Relaxed structures: amorphous SiO2/HfO2 with an oxide layer of 75% La and 25% Gd

Each slab has the added oxide between SiO2 below and HfO2 above. Learned potentials melted, quenched and relaxed it. DFT then relaxed only its middle, for up to 12 steps.

A slab (Gd2Hf24La6O108Si24), relaxed in r2SCAN:
164
Lattice="10.5 0 0 0 10.5 0 0 0 30" pbc="T T F"
O 4.816 9.271 5.497
O 5.303 1.534 5.623
O 2.946 6.941 5.72
O 7.318 10.379 5.708
O 1.127 8.597 5.811
O 5.71 4.229 5.924
Si 5.718 0.02 6.07
O 1.994 0.681 6.14
O 5.503 6.865 6.205
Si 4.252 7.87 6.213
O 0.053 6.23 6.287
O 7.854 5.862 6.423
Si 1.434 7.113 6.406
O 9.991 10.393 6.414
Si 5.011 2.874 6.505
O 3.381 3.003 6.471
O 0.699 2.908 6.58
Si 1.025 9.971 6.639
Si 8.499 0.38 6.72
O 8.59 2.023 6.698
Si 6.28 5.552 6.711
Si 2.096 2.129 6.896
Si 9.253 5.872 7.255
Si 9.8 2.844 7.427
O 5.594 0.103 7.694
O 3.852 8.416 7.679
O 9.397 4.352 7.794
O 5.571 2.79 8.05
O 1.685 7.072 8.025
O 1.512 9.627 8.169
O 8.112 10.235 8.163
O 6.005 5.307 8.312
O 2.183 1.842 8.501
O 9.069 6.907 8.518
Si 2.499 8.381 8.561
O 10.091 1.973 8.764
Si 6.66 10.375 8.875
Si 5.738 3.947 9.188
O 6.264 8.911 9.477
O 4.73 6.623 9.965
O 6.704 0.952 10.094
O 6.986 3.592 10.124
O 4.347 4.072 10.061
O 2.849 8.492 10.125
Si 8.944 6.968 10.154
Si 10.399 2.189 10.331
O 2.207 5.644 10.396
Si 5.921 7.643 10.403
Gd 2.967 1.871 10.46
O 0.703 3.597 10.496
O 7.32 6.811 10.624
Si 3.78 5.528 10.746
O 9.93 5.81 10.7
O 9.409 8.358 10.837
Si 7.36 2.23 10.946
O 0.904 1.208 11.129
O 8.962 2.177 11.099
Si 0.833 5.091 11.137
O 3.903 0.044 11.433
Si 3.579 8.967 11.489
O 5.147 8.341 11.716
O 6.61 2.232 12.348
O 4.082 5.625 12.295
Si 9.202 8.71 12.452
O 3.092 2.526 12.56
O 8.037 9.806 12.574
O 1.053 5.059 12.705
O 2.67 8.502 12.742
La 6.022 0.105 12.946
O 0.124 9.396 13.002
O 8.882 7.364 13.288
Gd 0.983 1.547 13.537
La 6.131 5.429 13.627
Si 1.48 8.918 13.825
Si 3.81 2.579 14.023
O 4.567 3.958 14.315
La 2.522 5.615 14.29
O 4.69 1.262 14.436
O 1.926 10.283 14.568
O 1.215 7.639 14.754
O 10.112 2.414 14.876
O 4.744 6.763 14.867
O 2.478 2.514 14.964
La 9.417 6.861 15.445
O 7.228 6.005 15.502
O 0.192 4.935 15.56
Si 10.271 3.437 16.114
O 7.688 8.538 16.218
Hf 5.998 7.503 16.271
La 3.398 0.777 16.454
O 4.683 9.018 16.824
O 8.884 3.482 17.018
O 0.969 3.052 17.18
O 4.422 2.499 17.459
O 6.093 7.276 18.295
La 8.27 9.014 18.411
O 10.299 7.763 18.554
O 3.021 5.076 18.685
O 10.006 5.181 18.731
O 2.972 10.322 18.724
O 10.231 10.404 18.719
O 2.851 7.791 18.799
O 6.24 10.157 18.762
Hf 8.446 3.796 18.916
Hf 1.229 3.975 18.899
O 6.47 4.541 18.871
Hf 4.652 8.824 18.861
Hf 4.536 3.665 18.965
Hf 1.244 8.972 19.224
O 7.948 1.962 19.603
O 2.592 2.695 19.634
O 10.255 2.837 19.748
O 4.961 2.131 20.241
Hf 6.451 6.197 20.184
O 8.127 7.381 20.151
Hf 6.469 0.816 20.322
Hf 9.83 1.011 20.288
Hf 2.998 6.381 20.308
Hf 9.963 6.477 20.271
Hf 3.158 0.993 20.362
O 4.803 7.447 20.419
O 8.277 4.937 20.739
O 1.26 5.097 20.731
O 1.182 7.66 20.712
O 4.661 4.969 20.765
O 4.683 10.131 20.776
O 8.251 10.257 20.787
O 1.261 10.495 20.757
O 2.989 0.914 22.402
O 6.485 0.911 22.403
O 9.99 0.91 22.408
O 2.992 6.164 22.41
O 6.487 6.161 22.412
O 9.987 6.16 22.412
O 2.984 3.637 22.604
O 6.486 3.636 22.604
O 9.99 3.633 22.603
O 2.986 8.889 22.607
O 6.488 8.883 22.602
O 9.987 8.884 22.599
Hf 1.237 4.749 22.897
Hf 4.736 4.751 22.897
Hf 8.239 4.75 22.895
Hf 1.236 10 22.889
Hf 4.738 9.998 22.89
Hf 8.236 9.999 22.889
Hf 2.986 2.161 23.989
Hf 6.485 2.163 23.987
Hf 9.987 2.164 23.99
Hf 2.986 7.414 23.994
Hf 6.488 7.412 23.994
Hf 9.987 7.416 23.991
O 1.244 0.868 24.362
O 4.739 0.868 24.361
O 8.23 0.871 24.359
O 1.235 3.308 24.422
O 4.733 3.308 24.418
O 8.238 3.31 24.415
O 1.243 6.121 24.366
O 4.737 6.118 24.372
O 8.239 6.12 24.367
O 1.233 8.561 24.416
O 4.738 8.558 24.415
O 8.238 8.562 24.415

A slab (Gd2Hf24La6O108Si24), relaxed in r2SCAN:
164
Lattice="10.5 0 0 0 10.5 0 0 0 30" pbc="T T F"
O 3.835 1.949 5.479
O 5.42 7.312 5.478
O 7.179 9.641 5.639
O 4.566 9.791 5.561
O 4.214 4.76 5.726
O 2.009 0.063 5.913
O 2.869 7.014 6.017
O 0.617 8.298 5.97
Si 5.799 8.831 6.044
O 9.753 10.49 5.971
Si 3.579 0.453 6.122
O 0.619 5.64 6.105
Si 4.319 6.324 6.221
O 7.817 1.751 6.328
Si 3.627 3.347 6.325
Si 8.202 0.136 6.451
O 2.006 3.444 6.503
Si 0.658 9.84 6.467
O 9.778 3.491 6.613
Si 1.352 7.005 6.565
Si 0.667 4.243 6.935
Si 8.435 2.931 7.313
O 5.976 8.555 7.637
O 3.978 0.544 7.7
O 4.425 3.103 7.721
O 7.401 4.099 7.836
O 4.625 6.351 7.824
O 8.092 10.269 8.046
O 0.725 9.852 8.076
O 1.272 7.04 8.199
O 0.771 4.534 8.534
Si 4.677 1.736 8.559
O 8.822 2.155 8.68
Si 5.634 7.336 8.65
O 6.238 1.427 8.883
Si 1.258 8.529 8.99
Si 7.788 0.97 9.094
O 6.863 6.361 9.1
Si 7.005 4.768 9.251
O 2.773 8.901 9.412
O 3.932 1.878 10.019
O 5.78 4.109 10.01
Si 1.114 4.268 10.085
O 5.036 7.778 10.055
O 1.025 2.637 10.182
O 8.326 4.608 10.164
O 0.385 8.328 10.31
O 8.007 0.524 10.631
O 2.489 4.865 10.608
Si 3.8 8.617 10.635
O 4.491 10.033 11.101
Si 3.742 0.925 11.337
O 0.029 4.773 11.289
Si 8.974 5.289 11.428
O 9.075 6.884 11.525
O 2.133 0.658 11.561
Si 1.058 1.9 11.602
La 4.343 4.145 11.639
Si 10.24 8.006 11.764
O 3.136 7.922 11.882
Si 8.862 0.317 11.991
O 10.096 1.381 12.021
O 9.422 9.337 12.152
O 4.338 1.752 12.597
O 1.682 2.893 12.728
O 8.194 4.83 12.791
O 0.731 7.56 12.955
O 8.014 0.618 13.335
O 5.188 5.025 13.634
La 0.816 4.946 13.788
Hf 2.694 8.248 13.806
O 3.346 10.074 14.13
Si 7.943 4.122 14.247
O 2.792 6.094 14.309
O 4.654 7.707 14.306
La 5.692 0.431 14.36
Gd 2.486 1.612 14.448
O 9.452 3.466 14.449
O 7.023 2.81 14.502
Si 4.467 6.119 14.544
O 0.324 0.612 14.869
Hf 9.08 1.537 14.945
O 1.554 3.339 15.395
O 4.492 1.881 15.513
O 7.625 5.118 15.49
O 1.701 8.161 15.628
O 0.502 5.678 16.001
O 7.687 0.588 16.123
O 4.431 5.642 16.108
La 5.605 3.649 16.48
Hf 2.417 6.482 16.65
La 0.534 9.745 16.789
O 9.644 2.061 16.884
Gd 9.068 5.964 16.943
Hf 0.861 3.368 17.216
O 9.187 8.243 17.34
O 3.631 7.819 17.48
O 2.534 4.537 17.695
O 1.975 1.795 17.819
Hf 8.196 1.101 18.007
O 10.063 4.554 18.301
O 7.128 2.715 18.357
O 1.492 6.818 18.477
O 7.33 9.65 18.688
O 1.79 9.777 18.75
O 7.646 6.818 18.79
Si 8.345 8.343 18.759
O 5.339 4.619 18.93
O 9.775 0.333 18.965
O 5.165 1.08 19.049
Hf 3.083 1.005 19.291
Hf 2.954 8.076 19.28
Hf 3.285 4.713 19.487
Hf 5.924 2.845 20.047
O 3.818 2.866 20.015
O 4.123 6.549 20.023
O 9.454 8.381 19.961
O 4.035 9.63 19.997
La 10.458 6.069 20.188
Hf 6.124 6.249 20.193
Hf 0.424 9.895 20.338
Hf 5.955 10.012 20.281
O 1.758 0.933 20.767
O 6.985 1.184 20.787
O 6.982 4.582 20.822
O 1.808 4.795 20.755
O 6.663 8.143 20.772
O 1.524 8.185 20.807
O 0.44 2.886 22.434
O 5.685 2.902 22.433
O 0.444 6.389 22.436
O 5.689 6.392 22.433
O 0.437 9.895 22.429
O 5.687 9.889 22.426
O 2.964 2.896 22.633
O 8.214 2.895 22.628
O 2.967 6.393 22.629
O 8.219 6.39 22.623
O 2.964 9.894 22.621
O 8.211 9.891 22.632
Hf 1.849 1.143 22.915
Hf 7.101 1.144 22.915
Hf 1.851 4.644 22.921
Hf 7.098 4.644 22.918
Hf 1.851 8.144 22.913
Hf 7.1 8.139 22.914
Hf 4.435 2.895 24.019
Hf 9.685 2.891 24.017
Hf 4.436 6.394 24.019
Hf 9.684 6.389 24.016
Hf 4.435 9.893 24.009
Hf 9.687 9.89 24.014
O 0.478 1.139 24.388
O 3.288 1.142 24.44
O 5.727 1.145 24.381
O 8.538 1.144 24.442
O 0.478 4.639 24.39
O 3.287 4.647 24.45
O 5.729 4.646 24.393
O 8.537 4.644 24.445
O 0.478 8.146 24.383
O 3.288 8.147 24.44
O 5.729 8.144 24.386
O 8.538 8.136 24.442

A slab (Gd2Hf24La6O108Si24), relaxed in r2SCAN:
164
Lattice="10.5 0 0 0 10.5 0 0 0 29" pbc="T T F"
O 3.696 0.195 5.047
O 1.957 2.213 5.085
O 0.95 10.071 5.134
O 6.264 9.827 5.247
O 7.103 7.134 5.42
O 8.821 9.131 5.43
Si 2.177 0.62 5.507
O 6.562 4.452 5.515
O 9.173 5.46 5.511
O 1.336 4.87 5.601
O 0.394 7.495 5.762
Si 5.102 0.3 5.903
O 3.919 3.954 5.859
Si 7.304 8.705 5.875
Si 10.387 9.056 5.918
O 5.554 1.892 6.023
Si 2.313 3.588 5.951
Si 7.601 5.665 5.957
Si 0.138 5.901 6.112
Si 5.445 3.518 6.317
O 2.238 0.575 7.115
O 4.855 10.169 7.388
O 2.057 3.175 7.498
O 6.982 8.707 7.488
O 10.259 9.547 7.46
O 7.612 5.646 7.58
O 0.058 5.784 7.726
O 5.776 3.847 7.907
Si 1.889 1.726 8.183
O 4.657 7.613 8.293
Si 5.565 8.991 8.253
O 0.335 1.472 8.579
Si 6.919 4.729 8.711
Si 10.296 10.442 8.789
O 2.014 6.975 8.894
Si 1.042 5.647 9.027
O 8.644 0.167 9.265
O 3.116 1.581 9.254
O 8.221 4.02 9.415
O 2.161 4.528 9.479
Si 3.5 7.307 9.453
O 6.023 1.479 9.745
O 6.181 9.438 9.706
O 6.288 5.598 9.913
O 0.702 9.765 9.919
Si 7.155 0.264 10.01
Si 4.435 1.762 10.22
O 10.457 5.392 10.171
O 3.485 8.752 10.179
Si 9.082 4.663 10.637
O 3.816 6.117 10.591
O 4.273 3.334 10.697
Si 3.169 4.553 10.747
O 4.201 0.589 11.336
O 8.503 6.091 11.4
Si 0.67 9.421 11.502
O 7.463 0.188 11.601
O 0.221 7.865 11.582
Si 3.675 9.573 11.571
O 9.213 3.583 11.777
La 6.119 6.824 11.898
O 2.355 4.461 12.127
O 2.128 9.711 12.162
O 10.043 10.343 12.201
Si 9.439 7.144 12.272
O 8.304 8.35 12.46
O 4.488 8.662 12.612
Si 8.504 9.999 12.642
O 9.919 6.384 13.581
Si 2.212 4.043 13.726
O 3.436 2.955 13.91
La 9.094 4.048 13.967
O 6.636 6.155 14.006
O 8.294 10.493 14.122
O 0.803 3.35 14.161
O 4.792 0.579 14.456
O 2.502 5.378 14.592
O 0.786 9.214 14.7
La 3.163 9.257 14.803
Si 3.865 1.821 14.989
La 0.162 0.738 15.456
O 2.508 1.031 15.464
O 8.695 2.265 15.526
Gd 0.105 7.226 15.559
La 6.797 0.771 15.714
Hf 7.145 6.551 15.917
O 4.898 2.544 16.034
O 8.761 5.351 15.957
O 5.303 7.864 16.123
O 8.592 8.08 16.115
Gd 3.871 6.038 16.174
O 2.204 7.687 16.284
O 6.027 5.027 16.885
La 8.888 3.477 17.569
O 0.076 9.807 17.674
O 7.026 9.889 17.718
O 0.336 1.976 17.768
O 6.87 2.106 17.828
O 3.406 4.561 17.806
O 3.607 9.705 17.788
O 0.413 4.675 17.853
Hf 5.167 3.28 17.982
O 0.049 7.323 17.954
O 7.091 7.282 18.014
O 3.476 2.078 18.119
Hf 8.824 8.586 18.146
O 3.693 7.188 18.169
Hf 1.872 8.51 18.207
Hf 5.326 8.557 18.186
Hf 1.814 3.33 18.421
Hf 0.042 0.71 19.387
Hf 7.082 0.799 19.425
O 8.714 4.943 19.384
Hf 0.068 5.926 19.44
Hf 3.594 0.616 19.458
O 5.4 4.765 19.495
O 8.804 10.081 19.527
Hf 3.597 5.815 19.572
Hf 7.035 5.993 19.552
O 1.808 10.058 19.575
O 5.356 10.066 19.614
O 8.844 2.044 19.833
O 5.332 2.097 19.873
O 1.861 4.754 19.885
O 1.808 7.302 19.871
O 8.84 7.396 19.905
O 1.722 2.054 19.979
O 5.384 7.351 19.951
O 0.073 0.939 21.562
O 3.57 0.939 21.561
O 7.075 0.939 21.561
O 0.075 6.188 21.56
O 3.578 6.19 21.561
O 7.079 6.189 21.558
O 0.078 3.467 21.759
O 3.578 3.467 21.761
O 7.08 3.468 21.758
O 0.078 8.717 21.755
O 3.577 8.718 21.755
O 7.076 8.717 21.753
Hf 1.827 2.355 22.047
Hf 5.33 2.357 22.045
Hf 8.828 2.354 22.047
Hf 1.828 7.606 22.042
Hf 5.327 7.605 22.041
Hf 8.827 7.605 22.04
Hf 0.078 4.941 23.147
Hf 3.579 4.941 23.147
Hf 7.08 4.944 23.145
Hf 0.075 10.191 23.145
Hf 3.576 10.193 23.145
Hf 7.076 10.19 23.144
O 1.825 0.987 23.519
O 5.324 0.988 23.517
O 8.825 0.988 23.522
O 1.828 6.236 23.516
O 5.33 6.237 23.515
O 8.827 6.24 23.518
O 1.827 3.795 23.575
O 5.331 3.797 23.572
O 8.828 3.798 23.572
O 1.826 9.046 23.567
O 5.327 9.045 23.568
O 8.825 9.047 23.564

A slab (Gd2Hf24La6O108Si24), relaxed in r2SCAN:
164
Lattice="10.5 0 0 0 10.5 0 0 0 29" pbc="T T F"
O 6.327 1.685 5.138
O 8.274 3.358 5.057
O 5.627 4.313 5.372
O 10.084 5.055 5.466
O 4.597 10.316 5.498
O 1.891 0.118 5.597
Si 6.782 3.162 5.629
O 0.167 2.249 5.772
Si 9.652 3.538 5.913
O 1.067 7.062 5.919
O 9.02 7.674 5.939
O 9.786 10.264 5.898
O 7.184 9.766 6.001
Si 5.993 0.391 6.066
O 3.271 8.268 6.138
O 3.303 5.57 6.214
Si 3.222 9.884 6.219
Si 0.534 0.724 6.301
Si 10.114 6.482 6.277
Si 8.67 9.215 6.429
Si 4.653 4.762 6.638
Si 2.508 6.942 6.631
O 6.888 3.154 7.257
O 4.352 3.371 7.475
O 9.363 3.619 7.496
O 5.704 0.952 7.59
O 5.41 5.811 7.604
O 3.261 10.345 7.771
O 0.81 0.624 7.93
O 9.987 6.098 7.869
Si 5.638 2.513 8.063
O 8.748 9.251 8.051
O 2.224 7.022 8.223
Si 9.175 4.836 8.535
O 6.569 7.898 8.549
Si 2.168 0.381 8.82
O 7.698 5.417 8.799
Si 6.348 6.304 8.804
Si 7.705 8.833 9.256
O 2.562 1.721 9.615
O 5.986 2.683 9.615
Si 2.483 6.527 9.737
O 9.717 4.319 9.939
O 1.906 9.809 10.003
O 3.534 5.324 10.057
O 6.833 9.932 10.116
O 8.616 8.027 10.34
O 1.075 6.144 10.421
O 5.929 6.192 10.353
O 3.238 7.718 10.51
O 1.576 3.736 10.854
Si 0.347 4.794 10.955
Si 1.924 2.151 11.057
Si 2.971 9.187 11.051
O 4.346 10.022 11.091
Si 6.227 2.879 11.225
Si 4.745 5.51 11.177
Si 5.921 10.27 11.433
O 0.582 1.451 11.605
O 5.063 3.963 11.647
O 6.117 1.345 11.825
O 7.64 3.392 11.844
Si 9.112 8.52 11.811
O 8.899 10.075 12.002
O 0.085 7.923 12.096
O 2.986 2.09 12.274
O 10.358 4.804 12.476
O 4.377 6.27 12.526
Gd 9.139 1.615 12.613
O 2.31 9.132 12.552
O 6.206 9.434 12.805
O 8.186 7.731 12.96
La 2.591 4.477 13.077
Si 1.169 8.094 13.281
La 8.31 5.146 13.706
O 1.914 6.766 13.735
Si 7.222 8.726 13.897
La 2.084 0.713 14.011
O 10.264 1.028 14.412
O 8.642 3.052 14.543
O 0.505 8.914 14.502
O 4.219 4.364 14.62
O 1.724 3.22 14.808
La 4.068 7.143 14.785
O 8.088 9.761 14.776
O 6.438 7.68 14.855
O 3.372 9.3 15.334
O 6.949 4.874 15.648
O 3.735 1.62 15.757
Hf 9.866 10.032 15.775
Gd 10.425 2.682 16.018
O 9.589 6.079 15.975
La 6.821 2.705 16.081
Hf 3.282 3.616 16.157
O 1.176 0.408 16.373
O 3.076 5.731 16.541
Hf 3.271 0.052 16.847
O 8.963 1.017 16.935
La 7.117 6.593 17.015
O 4.956 3.347 17.404
O 9.23 8.582 17.354
O 1.683 3.168 17.488
Hf 10.412 6.811 17.529
O 5.09 10.176 17.694
O 8.626 3.328 17.8
O 1.611 8.116 17.773
O 4.888 7.474 17.865
Hf 3.048 6.655 18.273
O 1.164 5.605 18.631
O 8.887 6.176 18.649
O 2.725 0.135 18.805
Hf 8.807 1.446 18.895
O 6.538 5.116 18.989
O 7.502 0.014 19.137
Hf 5.165 8.981 19.198
Hf 5.093 3.73 19.329
Hf 1.746 3.797 19.327
O 3.555 5.063 19.336
Hf 8.674 8.92 19.335
O 10.17 10.497 19.331
Hf 8.338 4.443 19.427
Hf 1.425 9.387 19.401
O 7.054 2.695 19.819
O 10.28 2.898 19.811
O 6.894 8.01 19.758
O 3.34 8.122 19.834
O 3.39 2.67 19.887
O 10.399 7.943 19.874
O 1.649 3.942 21.466
O 5.151 3.946 21.467
O 8.642 3.947 21.468
O 1.649 9.191 21.461
O 5.15 9.195 21.462
O 8.641 9.195 21.462
O 1.652 1.416 21.657
O 5.154 1.418 21.662
O 8.652 1.419 21.66
O 1.652 6.665 21.659
O 5.152 6.667 21.663
O 8.65 6.668 21.66
Hf 3.402 2.531 21.948
Hf 10.402 2.531 21.948
Hf 3.403 7.78 21.945
Hf 6.901 7.785 21.948
Hf 10.402 7.779 21.944
Hf 6.902 2.536 21.951
Hf 1.652 5.194 23.048
Hf 1.652 10.444 23.044
Hf 5.153 10.445 23.048
Hf 8.651 10.446 23.046
Hf 5.153 5.196 23.052
Hf 8.65 5.197 23.051
O 3.402 3.9 23.421
O 6.899 3.902 23.429
O 10.401 3.901 23.419
O 3.401 9.149 23.416
O 6.9 9.151 23.424
O 10.399 9.15 23.414
O 3.401 1.091 23.474
O 6.903 1.093 23.474
O 10.403 1.091 23.473
O 3.401 6.343 23.476
O 6.903 6.344 23.477
O 10.402 6.343 23.474

A slab (Gd2Hf24La6O108Si24), relaxed in r2SCAN:
164
Lattice="10.5 0 0 0 10.5 0 0 0 30" pbc="T T F"
O 10.432 10.447 5.295
O 2.629 0.649 5.396
O 0.204 5.222 5.393
O 7.85 9.579 5.418
O 2.8 4.302 5.513
O 0.784 2.546 5.573
O 5.471 4.987 5.625
O 8.093 5.905 5.584
O 9.876 7.841 5.747
O 6.049 7.687 5.777
O 5.212 10.276 5.792
Si 1.084 0.961 5.877
Si 1.238 4.073 5.974
Si 9.383 9.387 5.988
O 4.524 2.376 6.108
Si 6.55 6.152 6.091
Si 9.622 6.257 6.093
Si 4.257 4.004 6.208
Si 6.425 9.243 6.176
Si 4.026 0.804 6.264
O 1.032 0.646 7.464
O 1.184 4.244 7.586
O 9.28 9.691 7.593
O 6.723 6.075 7.685
O 9.85 6.064 7.712
O 3.598 0.367 7.798
O 4.113 4.438 7.765
O 6.734 9.429 7.778
Si 8.024 10.09 8.542
Si 2.177 0.593 8.586
O 7.815 1.216 8.632
Si 0.467 5.274 8.606
O 5.628 2.714 8.912
Si 4.688 4.008 9.196
Si 6.655 6.216 9.309
O 1.446 6.242 9.414
O 2.045 1.848 9.565
O 10.167 4.319 9.615
O 2.238 9.798 9.584
Si 6.929 2.084 9.694
O 5.587 5.151 9.856
O 6.154 7.608 9.898
O 8.084 5.896 10.03
O 7.779 9.54 10.057
O 7.86 3.295 10.232
O 3.442 3.866 10.204
Si 8.825 4.536 10.472
O 4.839 9.69 10.534
O 3.263 7.606 10.655
Si 6.342 9.003 10.68
Si 3.298 9.234 10.682
Si 2.609 2.651 10.846
Si 1.878 6.754 10.884
O 6.509 1.246 10.979
O 0.75 7.858 11.409
O 1.296 3.123 11.713
O 3.512 1.915 11.951
O 9.431 4.591 12
O 2.125 5.741 12.096
O 2.603 9.59 12.165
O 6.554 8.895 12.296
Si 10.464 3.486 12.587
Si 1.163 8.91 12.582
O 9.639 2.062 12.671
O 10.458 9.97 12.787
La 6.499 1.751 13.121
O 6.635 3.975 13.23
Si 9.84 0.737 13.627
O 5.375 6.892 13.706
Si 6.474 8.13 13.735
Gd 3.21 6.415 13.834
La 2.629 2.423 13.98
O 0.541 3.887 14.041
O 7.817 7.211 13.992
O 1.404 8.049 13.969
O 8.377 0.474 14.229
Hf 6.871 5.315 14.564
O 0.481 1.095 14.743
O 4.717 1.422 14.72
O 3.548 4.444 14.847
Gd 9.93 7.037 14.783
O 6.284 9.182 14.946
O 8.7 5.104 15.247
O 6.097 3.826 15.946
O 9.785 8.862 16.023
O 3.477 6.686 16.134
La 10.096 3.64 16.235
O 3.558 9.503 16.191
O 0.607 5.971 16.31
O 5.987 6.175 16.333
O 2.531 1.747 16.4
La 7.807 10.062 16.421
Hf 4.361 0.896 16.517
La 1.094 10.101 16.48
Hf 4.35 4.739 16.623
O 8.421 2.11 16.871
Si 3.623 8.053 16.947
O 6.068 0.919 17.626
O 4.478 2.84 17.59
Hf 6.829 2.945 17.596
O 2.193 8.117 17.81
O 0.572 1.449 17.965
O 2.529 4.505 18.067
Hf 6.502 6.589 18.141
O 4.82 8.045 18.054
O 7.7 8.17 18.128
O 7.644 4.827 18.211
Hf 1.065 6.212 18.186
Hf 2.385 2.418 18.451
O 10.329 4.678 18.627
O 3.481 0.655 18.694
O 4.923 5.446 18.687
O 10.198 7.335 19.07
O 6.465 2.851 19.588
O 8.874 10.197 19.607
Hf 10.192 1.183 19.742
Hf 5.138 1.5 19.71
Hf 8.731 8.258 19.82
La 3.398 8.965 19.777
Hf 8.817 4.592 19.876
Hf 3.594 4.917 19.993
O 2.214 6.419 20.015
O 1.17 2.711 20.123
O 8.961 2.717 20.083
O 3.646 2.946 20.11
O 1.161 10.123 20.195
O 5.815 10.148 20.196
O 7.503 6.552 20.342
O 10.191 4.966 21.617
O 4.886 5.154 21.618
O 4.921 8.191 21.592
O 10.183 8.123 21.719
O 10.318 1.165 21.846
O 2.275 8.287 21.81
O 5.087 1.321 21.867
O 2.353 4.825 21.87
O 2.292 1.169 21.956
Hf 1.452 3.033 22.097
Hf 1.246 6.487 22.116
Hf 6.279 9.982 22.103
O 7.547 4.526 22.16
Hf 1.164 9.983 22.18
Hf 6.488 6.352 22.287
O 7.523 8.378 22.331
O 7.598 0.893 22.755
Hf 6.4 2.831 23.245
Hf 3.763 8.26 23.225
Hf 9.126 4.711 23.343
Hf 3.882 4.961 23.379
Hf 9.185 8.053 23.381
Hf 3.814 1.074 23.477
Hf 9.359 1.374 23.476
O 3.039 3.038 23.548
O 0.123 3.037 23.623
O 10.432 6.463 23.685
O 2.619 6.578 23.714
O 5.111 6.79 23.661
O 5.058 9.797 23.673
O 7.992 6.403 23.804
O 2.508 9.92 23.786
O 10.031 9.948 23.829
O 8.21 2.983 24.185
O 5.571 4.316 24.165
O 5.34 1.764 24.485

A slab (Gd2Hf24La6O108Si24), relaxed in r2SCAN:
164
Lattice="10.5 0 0 0 10.5 0 0 0 29" pbc="T T F"
O 8.019 7.15 5.029
O 6.321 9.27 5.134
O 5.318 6.712 5.281
O 4.869 4.063 5.422
O 8.17 0.663 5.484
Si 6.573 7.713 5.607
O 5.598 1.404 5.656
O 0.346 6.641 5.676
O 3.066 2.214 5.834
Si 6.651 0.181 5.921
O 2.818 5.676 5.927
Si 4.449 5.534 6.021
O 0.367 1.914 6.072
Si 9.285 6.987 6.067
Si 4.62 2.615 6.154
Si 9.27 1.555 6.349
O 8.524 3.012 6.253
O 1.88 10.378 6.399
Si 1.857 1.486 6.631
Si 1.638 6.504 6.678
O 9.398 8.479 6.72
O 8.886 5.684 6.95
O 2.342 7.92 6.998
O 6.735 7.722 7.227
Si 8.494 4.187 7.366
O 6.513 10.289 7.519
O 4.791 5.529 7.617
Si 1.972 9.331 7.633
O 9.37 0.597 7.673
O 4.869 2.918 7.755
Si 9.541 9.507 7.976
O 7.057 4.287 8.066
O 1.124 5.967 8.145
O 2.27 1.735 8.219
Si 6.81 8.898 8.337
O 9.59 3.572 8.394
Si 5.484 4.293 8.411
O 0.569 9.319 8.469
O 3.149 9.835 8.625
O 8.331 9.082 8.95
Si 3.086 0.788 9.345
O 5.983 8.548 9.667
Si 1.087 5.959 9.791
O 4.507 1.255 9.858
Si 9.692 3.518 10.026
O 5.009 4.438 9.953
O 2.702 6 10.244
O 10.443 2.125 10.374
O 0.341 4.649 10.358
O 0.165 7.158 10.454
O 2.016 0.485 10.559
O 8.248 3.568 10.709
La 6.425 1.988 10.901
Si 4.138 5.537 10.851
O 7.948 7.181 10.996
Si 6.435 7.851 11.078
Si 1.113 1.572 11.301
O 5.277 6.641 11.27
Si 9.479 7.482 11.556
O 2.192 2.714 11.733
O 8.091 0.83 11.979
O 9.599 9.049 12.005
O 3.869 4.784 12.271
O 6.379 8.756 12.373
O 4.834 2.356 12.528
Si 9.316 0.036 12.63
O 0.319 0.857 12.588
Si 3.477 3.202 12.649
O 9.718 6.568 12.88
La 5.875 6.032 13.95
O 2.794 3.206 14.091
O 8.956 10.465 14.223
Si 9.618 5.77 14.32
O 10.467 4.379 14.41
O 4.71 7.841 14.405
O 8.085 5.251 14.529
La 6.214 9.762 14.461
La 2.112 0.92 14.775
La 8.815 2.748 15.106
O 5.433 4.148 15.091
O 1.494 9.207 15.11
O 4.009 10.249 15.088
O 10.278 6.724 15.468
O 7.45 8.106 15.49
Gd 9.764 8.882 15.614
Hf 3.313 8.455 15.67
O 6.635 1.779 15.777
La 1.954 4.539 15.755
O 0.192 1.772 15.928
Si 5.389 2.859 16.026
O 3.179 6.446 16.067
O 3.896 2.219 16.198
O 4.582 8.486 17.363
Gd 7.213 6.998 17.467
O 8.806 2.908 17.568
O 5.725 3.199 17.614
O 8.831 0.377 17.738
O 1.824 2.924 17.744
O 9.218 8.265 17.677
O 1.87 0.389 17.782
O 1.777 8.105 17.762
O 9.01 5.643 17.852
O 5.28 5.832 17.902
O 5.345 0.594 18.011
Hf 0.087 1.674 18.006
O 1.751 5.553 17.971
Hf 3.511 1.623 18.137
Hf 7.15 1.642 18.168
Hf 3.521 6.819 18.169
Hf 0.119 6.876 18.291
O 6.989 8.493 19.066
Hf 8.818 4.278 19.32
Hf 5.463 4.405 19.333
Hf 1.825 9.464 19.336
Hf 5.232 9.485 19.255
Hf 8.845 9.516 19.305
O 3.71 3.114 19.427
Hf 1.847 4.16 19.414
O 0.044 3.087 19.481
O 7.151 3.063 19.583
O 3.574 8.299 19.637
O 0.09 0.358 19.686
O 0.102 8.317 19.716
O 3.519 0.333 19.779
O 7.204 0.384 19.793
O 3.576 5.564 19.817
O 7.139 5.579 19.794
O 0.105 5.584 19.863
O 1.854 4.451 21.442
O 5.35 4.452 21.445
O 8.859 4.455 21.445
O 1.849 9.702 21.437
O 5.359 9.703 21.438
O 8.854 9.704 21.438
O 1.858 1.73 21.626
O 5.353 1.731 21.631
O 8.855 1.73 21.631
O 1.855 6.976 21.635
O 5.354 6.978 21.633
O 8.853 6.979 21.633
Hf 0.106 0.611 21.918
Hf 3.604 0.613 21.916
Hf 7.104 0.613 21.919
Hf 0.104 5.86 21.928
Hf 3.604 5.859 21.928
Hf 7.103 5.862 21.925
Hf 1.857 3.195 23.024
Hf 5.353 3.195 23.026
Hf 8.857 3.195 23.024
Hf 1.854 8.446 23.022
Hf 5.355 8.447 23.022
Hf 8.854 8.45 23.023
O 0.108 2.046 23.444
O 7.104 2.049 23.447
O 0.109 4.488 23.402
O 3.6 4.486 23.401
O 7.104 4.489 23.396
O 0.103 9.74 23.393
O 3.602 9.736 23.384
O 7.106 9.742 23.394
O 3.604 2.042 23.451
O 0.102 7.298 23.45
O 3.606 7.296 23.454
O 7.103 7.299 23.451
